Relaxed crystal structures

Ni3HF5 (Pmn21), relaxed in r2SCAN+U:
{"group": "Pmn2_1", "cell": {"a": 8.955, "b": 4.604, "c": 4.609}, "sites": [["Ni", "2a", 0, 0.7839, 0.018], ["Ni", "4b", 0.3441, 0.7532, 0.9783], ["H", "2a", 0, 0.0627, 0.2963], ["F", "4b", 0.3321, 0.041, 0.2964], ["F", "2a", 0, 0.469, 0.6944], ["F", "4b", 0.3312, 0.4398, 0.6861]]}

CuNiF6 (P21/c), relaxed in r2SCAN+U:
{"group": "P2_1/c", "cell": {"a": 7, "b": 4.856, "c": 5.123, "beta": 95.97}, "sites": [["Ni", "2a", 0, 0, 0], ["Cu", "2b", 0.5, 0, 0], ["F", "4e", 0.2466, 0.1363, -0.0058], ["F", "4e", 0.0708, 0.8288, 0.3059], ["F", "4e", 0.4342, 0.6834, 0.181]]}

CuNiF5 (C2), relaxed in r2SCAN+U:
{"group": "C2", "cell": {"a": 12.297, "b": 4.733, "c": 5.397, "beta": 103.59}, "sites": [["Cu", "4c", 0.1432, 0.255, 0.0402], ["Ni", "4c", 0.1424, 0.7421, 0.5381], ["F", "2a", 0, 0.0937, 0], ["F", "2b", 0, 0.9093, 0.5], ["F", "4c", 0.1032, 0.5659, 0.2063], ["F", "4c", 0.1054, 0.4169, 0.7218], ["F", "4c", 0.2949, 0.4242, 0.1098], ["F", "4c", 0.3006, 0.5812, 0.6278]]}

CuNiF5 (C2/c), relaxed in r2SCAN+U:
{"group": "C2/c", "cell": {"a": 7.13, "b": 7.336, "c": 6.99, "beta": 119.23}, "sites": [["Cu", "4a", 0, 0, 0], ["Ni", "4b", 0, 0.5, 0], ["F", "4e", 0, 0.0762, 0.25], ["F", "8f", 0.3057, 0.9739, 0.158], ["F", "8f", 0.024, 0.2473, 0.9536]]}

CuNiF5 (P-1), relaxed in r2SCAN+U:
{"group": "P-1", "cell": {"a": 6.597, "b": 4.725, "c": 5.369, "alpha": 90.57, "beta": 102.56, "gamma": 110.57}, "sites": [["Cu", "2i", 0.2872, 0.3979, 0.2886], ["Ni", "2i", 0.2833, 0.8853, 0.7888], ["F", "2i", 0.0108, 0.0968, 0.2537], ["F", "2i", 0.2053, 0.6712, 0.454], ["F", "2i", 0.2112, 0.5227, 0.9691], ["F", "2i", 0.5942, 0.7143, 0.3716], ["F", "2i", 0.5973, 0.8717, 0.8645]]}

CuNiF5 (C2/c), relaxed in r2SCAN+U:
{"group": "C2/c", "cell": {"a": 8.063, "b": 7.124, "c": 7.417, "beta": 127.45}, "sites": [["Ni", "4a", 0, 0, 0], ["Cu", "4b", 0, 0.5, 0], ["F", "4e", 0, 0.0706, 0.25], ["F", "8f", 0.3091, 0.9677, 0.2013], ["F", "8f", 0.0355, 0.265, 0.9543]]}
